Relaxed structures: P-6m2 LiPd(10-10) on Fm-3m MgO(100)

3 cells of LiPd(10-10) on 4 of MgO(100), with [0001] along [001]; the film is strained by +1.4% and +1.1% in the plane and −0.6% along its normal. The learned potential PET-MAD placed the film on the substrate, for up to three pairs of terminations. DFT then relaxed up to 6 Å on each side of the interface, with the rest of the substrate held and the rest of the film rigid, and the same atoms of each slab alone.

The interface (15 Li, 36 Mg, 36 O and 15 Pd atoms), relaxed in r2SCAN+rVV10:
102
Lattice="2.9591 2.9591 0 -5.9181 5.9181 0 0 0 43.2" pbc="T T F"
O 1.477 1.479 6.878
Mg -0.003 2.959 6.894
Mg 2.956 2.959 6.894
O -1.482 4.438 6.878
O 1.477 4.438 6.878
Mg -2.962 5.918 6.894
Mg -0.003 5.918 6.894
O -1.482 7.397 6.878
Mg 1.477 1.479 8.982
O -0.003 2.958 9
O 2.956 2.958 9
Mg -1.482 4.439 8.982
Mg 1.477 4.439 8.982
O -2.962 5.918 9
O -0.003 5.918 9
Mg -1.482 7.397 8.982
O 1.478 1.479 11.094
Mg -0.002 2.959 11.076
Mg 2.957 2.959 11.076
O -1.481 4.438 11.094
O 1.478 4.438 11.094
Mg -2.961 5.918 11.076
Mg -0.002 5.918 11.076
O -1.481 7.397 11.094
O 0 0 13.176
Mg -1.48 1.48 13.176
Mg 1.48 1.48 13.176
O -2.959 2.959 13.176
O 0 2.959 13.176
Mg -4.439 4.439 13.176
Mg -1.479 4.439 13.176
O -2.959 5.918 13.176
Mg 0 0 15.269
O -1.48 1.48 15.269
O 1.48 1.48 15.269
Mg -2.959 2.959 15.269
Mg 0 2.959 15.269
O -4.439 4.439 15.269
O -1.479 4.439 15.269
Mg -2.959 5.918 15.269
O 0 0 17.361
Mg -1.48 1.48 17.361
Mg 1.48 1.48 17.361
O -2.959 2.959 17.361
O 0 2.959 17.361
Mg -4.439 4.439 17.361
Mg -1.479 4.439 17.361
O -2.959 5.918 17.361
O -1.479 1.479 19.457
Mg -2.96 2.96 19.459
Mg 0 2.958 19.458
O -1.48 4.439 19.457
Mg -5.916 5.916 19.459
Mg -2.959 5.918 19.46
O -4.437 7.396 19.457
O -1.479 7.397 19.46
O 0 2.958 21.548
Mg -1.479 1.478 21.554
Mg 1.479 1.479 21.553
Mg -1.478 4.437 21.552
O -2.959 5.917 21.564
O -0.007 5.924 21.558
Mg -1.48 7.396 21.569
O -2.951 8.869 21.559
O -1.487 4.445 23.649
O 1.48 4.438 23.621
O -4.43 7.388 23.649
Mg -0.025 0.025 23.664
Mg -2.932 2.932 23.661
Mg 0.001 2.958 23.67
Mg -2.959 5.916 23.658
O -1.479 7.394 23.728
Li -1.478 7.379 25.72
Pd -1.899 4.834 26.119
Pd -4.016 6.95 26.124
Pd -0.002 2.924 26.351
Li 2.475 3.41 26.837
Li 0.488 5.397 26.814
Pd -2.963 5.885 28.348
Pd 1.009 1.914 28.59
Pd -1.015 3.937 28.584
Li -0.561 6.441 29.09
Li -2.402 8.283 29.104
Li 1.473 4.407 29.224
Pd -1.996 4.915 30.845
Pd -3.93 6.85 30.848
Pd -0.005 2.925 30.868
Li 2.461 3.418 31.64
Li 0.489 5.391 31.64
Li -1.484 7.363 31.64
Pd 0.985 1.939 33.21
Pd -0.987 3.912 33.21
Pd -2.96 5.885 33.21
Li 1.479 4.407 34.026
Li -0.493 6.38 34.026
Li -2.466 8.352 34.026
Pd 0 2.926 35.551
Pd -1.973 4.899 35.551
Pd -3.946 6.872 35.551
Li 2.464 3.421 36.472
Li 0.492 5.393 36.472
Li -1.481 7.366 36.472

The strained slab of P-6m2 LiPd(10-10) alone (15 Li and 15 Pd atoms), relaxed in r2SCAN+rVV10:
30
Lattice="2.9591 2.9591 0 -5.9181 5.9181 0 0 0 24" pbc="T T F"
Pd 0.015 2.931 6.849
Pd -1.958 4.904 6.849
Pd -3.931 6.877 6.849
Li 2.48 3.424 7.122
Li 0.507 5.396 7.119
Li -1.466 7.369 7.124
Pd 0.989 1.933 9.137
Pd -0.983 3.906 9.137
Pd -2.956 5.878 9.138
Li 1.482 4.398 9.73
Li -0.491 6.37 9.73
Li -2.464 8.343 9.731
Pd 0 2.916 11.468
Pd -1.973 4.889 11.469
Pd -3.946 6.861 11.469
Li 2.465 3.41 12.242
Li 0.492 5.383 12.242
Li -1.481 7.355 12.242
Pd 0.989 1.931 13.813
Pd -0.984 3.904 13.813
Pd -2.957 5.877 13.813
Li 1.483 4.399 14.628
Li -0.49 6.372 14.628
Li -2.463 8.344 14.628
Pd 0.003 2.918 16.154
Pd -1.97 4.891 16.154
Pd -3.943 6.864 16.154
Li 2.468 3.412 17.074
Li 0.495 5.385 17.074
Li -1.478 7.358 17.074
